Relaxed structures from a DFT study of a C dangling bond (backed by three Si, a C adatom on the hollow site) near the interface of SiO2 on the polar faces of 4H-SiC (model 4)

They can include metastable forms and reference structures, such as a clean host or a free molecule. Learned potentials proposed many of the starting structures, and made any amorphous part.

A periodic cell (C184H15O124Si236, charge +1), relaxed in HSE06:
559
Lattice="10.6704 11.089 0 -11.524 11.089 0 -0.2095 -0.4619 25.8273" pbc="T T T"
C -0.883 9.21 0.566
C -1.31 20.301 0.567
C 0.761 3.331 0.728
C -2.214 4.123 0.662
C -3.923 9.961 0.68
C 7.174 9.962 0.681
C -9.88 11.481 0.733
C 1.217 11.481 0.734
C -1.787 12.212 0.736
C 9.31 12.213 0.735
C -4.815 13.007 0.704
C 6.281 13.007 0.705
C 0.334 14.418 0.73
C -2.641 15.212 0.663
C 2.945 5.533 0.798
C -0.042 6.282 0.782
C -3.051 7.03 0.811
C -6.028 7.735 0.847
C 5.069 7.736 0.846
C -8.913 8.563 0.778
C 2.184 8.563 0.779
C -6.917 10.664 0.764
C 4.179 10.665 0.765
C -7.755 13.663 0.85
C -5.602 15.803 0.823
C 5.495 15.803 0.825
C 2.518 16.622 0.799
C -0.468 17.37 0.781
C -3.478 18.119 0.81
C 3.342 13.662 0.852
Si 1.681 6.791 1.324
Si -1.328 7.52 1.326
Si 0.803 9.744 1.327
Si -2.179 10.456 1.265
Si 8.918 10.457 1.264
Si -5.207 11.239 1.268
Si 5.89 11.24 1.268
Si -3.075 13.462 1.31
Si 8.022 13.463 1.31
Si 1.254 17.88 1.324
Si -1.754 18.61 1.325
Si 0.377 20.834 1.325
Si 0.349 1.608 1.359
Si 2.478 3.817 1.372
Si -0.505 4.571 1.355
Si -3.472 5.304 1.392
Si 4.645 6.004 1.378
Si -4.327 8.24 1.396
Si 6.77 8.24 1.395
Si -8.176 11.929 1.394
Si 2.921 11.929 1.395
Si -0.078 12.697 1.362
Si 2.051 14.906 1.373
Si -0.931 15.66 1.357
Si -3.898 16.393 1.392
Si 4.218 17.093 1.38
Si -7.256 8.97 1.534
Si 3.841 8.97 1.534
Si -6.079 14.145 1.534
Si 5.017 14.146 1.536
C 0.365 1.599 3.248
C -0.494 4.558 3.25
C 1.664 6.791 3.237
C -1.331 7.525 3.233
C 0.795 9.724 3.23
C -2.185 10.46 3.191
C 8.912 10.46 3.19
C -5.171 11.216 3.206
C 5.925 11.217 3.207
C -0.062 12.687 3.25
C -3.052 13.439 3.224
C 8.045 13.439 3.223
C 1.238 17.88 3.236
C -1.758 18.613 3.231
C 0.369 20.813 3.228
C 2.491 3.813 3.27
C -3.472 5.294 3.28
C 4.658 6.016 3.279
C -4.319 8.257 3.28
C 6.778 8.257 3.279
C -8.168 11.935 3.281
C 2.929 11.934 3.283
C 2.064 14.901 3.271
C -0.92 15.647 3.25
C -3.898 16.382 3.279
C 4.231 17.105 3.28
C -7.286 8.985 3.367
C 3.811 8.986 3.367
C -6.045 14.148 3.367
C 5.051 14.149 3.369
Si -1.773 12.192 3.847
Si 9.324 12.192 3.845
Si 0.784 3.324 3.877
Si -2.192 4.061 3.882
Si 2.934 5.541 3.873
Si -0.051 6.291 3.856
Si -3.034 7.024 3.882
Si -6.009 7.741 3.924
Si 5.088 7.741 3.923
Si 2.077 8.499 3.894
Si -0.912 9.239 3.858
Si -3.892 9.985 3.855
Si 7.205 9.985 3.854
Si -6.865 10.726 3.903
Si 4.232 10.726 3.903
Si -9.881 11.45 3.873
Si 1.216 11.45 3.876
Si -4.741 12.921 3.893
Si 6.356 12.921 3.893
Si -7.763 13.662 3.92
Si 3.333 13.662 3.921
Si 0.357 14.413 3.879
Si -2.618 15.15 3.882
Si -5.597 15.886 3.921
Si 5.5 15.887 3.923
Si 2.507 16.631 3.874
Si -0.477 17.38 3.856
Si -3.46 18.113 3.881
Si 1.65 19.587 3.893
Si -1.339 20.328 3.856
C -1.77 12.19 5.749
C 9.327 12.19 5.747
C -0.482 17.371 5.75
C -1.338 20.331 5.75
C 0.788 3.319 5.762
C -2.189 4.054 5.771
C 2.933 5.542 5.761
C -0.055 6.283 5.751
C -3.039 7.019 5.772
C -6.019 7.752 5.798
C 5.078 7.752 5.796
C 2.074 8.501 5.777
C -0.912 9.242 5.753
C -3.894 9.984 5.756
C 7.204 9.984 5.754
C -6.87 10.723 5.784
C 4.227 10.723 5.785
C -9.876 11.452 5.762
C 1.221 11.452 5.766
C -4.741 12.924 5.782
C 6.356 12.924 5.782
C -7.746 13.665 5.793
C 3.35 13.665 5.795
C 0.362 14.407 5.764
C -2.616 15.143 5.77
C -5.595 15.887 5.795
C 5.502 15.887 5.797
C 2.506 16.63 5.761
C -3.465 18.107 5.769
C 1.648 19.59 5.774
Si 2.069 2.092 6.396
Si -0.913 2.82 6.397
Si 1.223 5.045 6.376
Si -1.761 5.781 6.387
Si -4.745 6.522 6.415
Si 3.361 7.264 6.394
Si 0.366 8.008 6.387
Si -2.619 8.749 6.386
Si -5.594 9.486 6.408
Si 5.505 9.486 6.407
Si -8.586 10.227 6.394
Si 2.511 10.229 6.395
Si -0.488 10.966 6.386
Si 10.609 10.965 6.383
Si -3.466 11.697 6.406
Si 7.632 11.696 6.405
Si -6.45 12.439 6.416
Si 4.648 12.44 6.416
Si 1.641 13.181 6.401
Si -1.34 13.911 6.399
Si 6.781 14.65 6.412
Si -4.315 14.65 6.412
Si -7.311 15.395 6.394
Si 3.786 15.395 6.395
Si 0.796 16.134 6.378
Si -2.186 16.87 6.387
Si -5.171 17.61 6.411
Si 2.934 18.353 6.396
Si -0.061 19.096 6.388
Si -3.044 19.837 6.385
C -0.057 -0.118 8.278
C 2.075 2.1 8.281
C -0.911 2.818 8.303
C -3.887 3.561 8.309
C 1.225 5.043 8.264
C -1.765 5.778 8.282
C -4.755 6.521 8.302
C 6.341 6.52 8.295
C -7.735 7.261 8.283
C 3.361 7.262 8.284
C 0.366 8.008 8.286
C -2.621 8.747 8.284
C 8.477 8.746 8.28
C -5.596 9.485 8.309
C 5.503 9.486 8.309
C -8.583 10.227 8.284
C 2.514 10.228 8.289
C -0.483 10.972 8.284
C -3.467 11.698 8.306
C 7.63 11.697 8.304
C -6.447 12.434 8.31
C 4.65 12.434 8.31
C 1.647 13.187 8.29
C -1.337 13.909 8.304
C -4.313 14.65 8.31
C -7.306 15.39 8.277
C 3.793 15.388 8.275
C 0.799 16.131 8.264
C -2.191 16.867 8.279
C -0.06 19.096 8.282
Si -1.341 1.092 8.936
Si 0.795 3.328 8.908
Si -2.18 4.055 8.927
Si -5.179 4.789 8.91
Si 2.935 5.526 8.878
Si -0.055 6.267 8.876
Si -3.05 7.015 8.892
Si -6.035 7.761 8.919
Si 5.067 7.76 8.913
Si -9.013 8.498 8.891
Si 2.085 8.499 8.885
Si -0.917 9.253 8.887
Si -3.89 9.979 8.933
Si 7.213 9.978 8.934
Si -6.882 10.709 8.937
Si 4.22 10.711 8.934
Si -9.866 11.466 8.888
Si 1.231 11.465 8.895
Si -1.769 12.187 8.935
Si -4.743 12.93 8.94
Si 6.356 12.929 8.939
Si -7.735 13.668 8.893
Si 3.363 13.669 8.896
Si 0.367 14.422 8.916
Si -2.605 15.148 8.932
Si -5.604 15.879 8.909
Si 2.51 16.614 8.879
Si -0.481 17.357 8.883
Si -3.477 18.103 8.888
Si -1.341 20.339 8.891
C 2.514 16.599 10.746
C -1.348 1.088 10.844
C 0.796 3.335 10.807
C -2.176 4.06 10.835
C -5.185 4.783 10.795
C 2.938 5.513 10.755
C -0.05 6.266 10.758
C -3.054 7.014 10.772
C -6.038 7.763 10.815
C 5.063 7.761 10.81
C -9.012 8.493 10.768
C 2.086 8.495 10.773
C -0.912 9.258 10.776
C -3.89 9.981 10.838
C 7.213 9.98 10.838
C -6.883 10.703 10.845
C 4.218 10.706 10.844
C -9.859 11.479 10.758
C 1.237 11.474 10.779
C -1.775 12.183 10.845
C -4.742 12.932 10.839
C 6.356 12.931 10.838
C -7.73 13.663 10.764
C 3.367 13.661 10.768
C 0.367 14.427 10.814
C -2.599 15.153 10.838
C -5.612 15.873 10.793
C -0.475 17.355 10.755
C -3.483 18.101 10.757
C -1.336 20.344 10.77
Si 1.666 6.752 11.334
Si -1.326 7.515 11.312
Si 0.809 9.744 11.349
Si 1.243 17.836 11.347
Si -1.758 18.6 11.319
Si 0.369 1.598 11.403
Si 2.526 3.78 11.409
Si -3.485 5.283 11.411
Si -6.472 6.025 11.391
Si 4.631 6.024 11.389
Si -4.324 8.253 11.429
Si 6.785 8.251 11.423
Si -10.284 9.752 11.351
Si -8.157 11.967 11.428
Si 2.946 11.97 11.433
Si -0.059 12.698 11.41
Si -6.053 14.147 11.44
Si 5.045 14.146 11.441
Si 2.099 14.875 11.412
Si -3.908 16.377 11.409
Si -2.611 2.339 11.485
Si -0.472 4.565 11.465
Si -7.336 8.974 11.48
Si 3.778 8.978 11.456
Si 8.919 10.442 11.515
Si -2.193 10.457 11.496
Si -5.175 11.211 11.478
Si 5.933 11.208 11.477
Si -3.041 13.438 11.487
Si -0.895 15.673 11.492
C -1.764 18.597 13.134
C 1.703 6.698 13.201
C -1.333 7.512 13.152
C -10.241 9.803 13.192
C 0.846 9.787 13.223
C 1.28 17.78 13.187
C 0.354 1.605 13.258
C 2.645 3.657 13.311
C -3.523 5.273 13.294
C -6.491 6.028 13.261
C 4.606 6.029 13.259
C -4.314 8.246 13.319
C 6.791 8.244 13.313
C -8.118 12.127 13.345
C -0.073 12.697 13.267
C 2.218 14.748 13.313
C -3.949 16.364 13.29
C -2.629 2.354 13.408
C 3.768 8.981 13.435
C -5.178 11.215 13.377
C 5.931 11.211 13.377
C 2.983 12.124 13.353
C -3.059 13.452 13.41
C -6.215 14.099 13.357
C 4.883 14.097 13.358
C -0.446 4.576 13.473
C -7.36 8.974 13.454
C -2.197 10.433 13.532
C 8.927 10.409 13.541
C -0.865 15.698 13.494
Si -0.012 6.383 13.85
Si -3.01 7.008 13.823
C -7.74 13.66 13.772
C 3.356 13.666 13.775
Si -3.411 18.102 13.812
Si -5.284 4.771 13.887
Si 2.957 5.44 13.879
Si -6.01 7.704 13.925
Si 5.115 7.698 13.92
Si 1.997 8.441 13.857
Si -0.812 9.164 13.88
Si -9.85 11.506 13.861
Si 1.251 11.529 13.881
Si -5.699 15.86 13.885
Si 2.512 16.547 13.87
Si -0.415 17.569 13.924
Si 1.479 19.511 13.916
Si -1.164 20.19 13.929
Si -1.311 1.101 13.995
Si 0.876 3.261 13.952
Si -2.24 4.102 14.014
Si -6.912 10.756 13.967
Si 4.206 10.768 13.968
Si -1.744 12.216 13.998
Si -4.794 12.954 14.008
Si 6.308 12.951 14.007
Si 0.442 14.377 13.957
Si -2.651 15.208 14.015
Si -3.983 9.94 14.064
Si 7.144 9.936 14.062
H -7.758 13.674 14.863
H 3.34 13.682 14.867
C 0.384 7.988 14.979
C -0.036 19.101 15.134
O -2.635 6.981 15.42
O -3.08 18.068 15.421
O -5.436 4.894 15.514
O 2.816 5.431 15.501
O -5.72 7.494 15.534
O 5.371 7.499 15.533
O -10.026 11.535 15.505
O 1.065 11.533 15.52
O -5.869 15.989 15.51
O 2.39 16.518 15.499
O -1.038 1.209 15.623
O 0.884 3.013 15.592
O -2.472 4.357 15.634
O -6.86 10.672 15.607
O 4.242 10.654 15.604
O -1.467 12.296 15.626
O -4.607 13.017 15.635
O 6.498 13.014 15.634
O 0.459 14.104 15.597
O -2.908 15.445 15.636
O -4.353 9.862 15.686
O 6.751 9.855 15.683
Si 0.47 1.533 16.168
Si 0.038 12.632 16.176
H -0.033 19.16 16.215
Si -2.63 5.749 16.482
Si -5.488 6.198 16.494
Si 5.614 6.202 16.494
Si -3.059 16.839 16.481
Si -5.669 10.215 16.615
Si 5.439 10.204 16.613
Si 2.897 5.509 17.113
Si 2.469 16.582 17.11
Si -4.821 12.944 17.235
Si 6.287 12.936 17.233
O -4.046 6.024 17.271
O -4.476 17.111 17.276
O -1.298 5.76 17.376
O -1.736 16.837 17.391
O 1.444 6.142 17.491
O -6.791 6.262 17.455
O 4.308 6.271 17.451
O 1.017 17.186 17.522
O 5.812 11.444 17.56
O -5.292 11.451 17.566
O 5.082 13.947 17.567
O -6.029 13.956 17.564
O 0.567 1.456 17.753
O -6.252 9.202 17.758
O 4.849 9.2 17.76
O 0.132 12.556 17.759
O 3.181 4.13 17.906
O 2.769 15.2 17.892
Si -0.015 6.243 18.215
O -3.536 13.121 18.215
O 7.571 13.112 18.214
Si -0.447 17.304 18.23
O -0.352 7.796 18.533
O -0.772 18.86 18.556
Si -7.069 14.528 18.653
Si 4.039 14.522 18.65
O -0.603 10.398 19.132
O -1.027 21.475 19.127
Si 0.235 0.876 19.22
Si -0.196 11.977 19.229
Si -6.532 9.62 19.317
Si 4.566 9.626 19.316
O 0.058 5.272 19.525
O -7.594 10.829 19.477
O 3.498 10.832 19.473
O -7.787 13.379 19.479
O 3.32 13.38 19.485
O -0.383 16.34 19.546
Si -0.028 8.966 19.602
Si -0.453 20.045 19.609
O -6.135 15.404 19.667
O 4.973 15.401 19.663
O -0.992 1.772 19.797
O -9.524 9.009 19.757
O 1.571 9.012 19.751
O -1.427 12.868 19.802
Si -3.046 13.059 19.777
Si 8.06 13.053 19.776
O -5.147 9.981 20.008
O 5.948 9.994 20.008
O -9.944 12.035 20.117
O 1.153 12.046 20.119
O 2.247 6.477 20.226
O -7.086 8.363 20.181
O 4.013 8.372 20.184
Si -8.326 12.068 20.2
Si 2.772 12.072 20.201
O 1.812 17.559 20.235
O -3.181 3.374 20.38
O -3.616 14.467 20.383
Si -8.582 8.022 20.623
Si 2.516 8.03 20.62
Si 1.078 5.47 20.749
O -3.593 11.849 20.721
O 7.515 11.847 20.725
Si 6.013 14.983 20.849
Si 0.644 16.551 20.761
Si -5.091 14.988 20.851
O -2.851 9.288 20.951
O 8.241 9.28 20.951
O -0.54 8.487 21.061
Si -4.048 10.344 21.091
Si 7.051 10.345 21.093
O -0.966 19.582 21.072
O 1.786 4.167 21.401
O 1.356 15.25 21.413
O -5.729 13.704 21.588
O 5.375 13.699 21.586
O -2.528 6.761 21.737
O -2.955 17.848 21.741
Si -1.948 8.268 21.8
O -7.885 12.195 21.764
O 3.214 12.195 21.765
Si -2.376 19.357 21.805
O -4.547 5.147 21.86
O -4.98 16.241 21.862
O 0.379 6.192 22.016
O -0.051 17.278 22.028
O -8.962 8.21 22.201
O 2.131 8.215 22.196
Si -6.957 13.275 22.521
Si 4.145 13.275 22.519
O -4.564 10.069 22.608
O 6.532 10.07 22.609
Si -3.615 6.11 22.752
Si -4.044 17.2 22.754
Si 2.427 4.377 22.895
O -7.744 14.626 22.934
O 3.364 14.631 22.928
Si 2.005 15.463 22.901
Si 1.373 7.028 23.016
Si 0.947 18.116 23.023
O 2.587 5.955 23.295
O 2.159 17.041 23.304
O -4.468 7.38 23.38
O 6.627 7.382 23.382
O -1.896 8.574 23.404
O -2.327 19.664 23.408
Si -4.859 8.945 23.744
Si 6.237 8.947 23.745
O -2.877 5.177 23.897
O -6.325 12.667 23.891
O 4.771 12.667 23.892
O -3.308 16.266 23.899
O -6.462 9.033 23.977
O 4.633 9.035 23.976
O 0.977 1.428 24.136
O -0.979 3.269 24.115
O 1.476 3.914 24.088
O -0.01 10.056 24.097
O 0.537 12.512 24.138
O -3.868 13.642 24.075
O 7.225 13.643 24.075
O -1.401 14.369 24.115
O 1.066 14.989 24.099
O -0.442 21.151 24.098
O 0.331 7.466 24.175
O -8.556 10.747 24.172
O 2.541 10.751 24.174
O -0.095 18.561 24.179
Si -0.719 8.679 24.522
Si -1.147 19.772 24.523
Si -2.45 3.741 24.594
Si -2.876 14.831 24.595
Si 0.468 2.849 24.707
Si -10.053 11.096 24.705
Si 1.042 11.095 24.706
Si 0.041 13.936 24.71
Si -7.635 9.626 24.903
Si 3.461 9.628 24.904
Si -5.255 13.377 24.879
Si 5.84 13.377 24.88
O -4.066 9.451 25.067
O 7.028 9.454 25.067
O -8.647 8.335 25.237
O 2.448 8.338 25.238
O -5.78 14.93 25.25
O 5.316 14.931 25.252
H 2.767 5.08 25.535
H -0.251 5.809 25.515
H -3.299 6.56 25.548
H -1.986 11.764 25.465
H 9.11 11.765 25.463
H 2.341 16.168 25.536
H -0.678 16.896 25.514
H -3.725 17.65 25.547
H -6.299 7.284 25.583
H 4.798 7.285 25.582
H -7.895 13.21 25.585
H 3.202 13.209 25.587
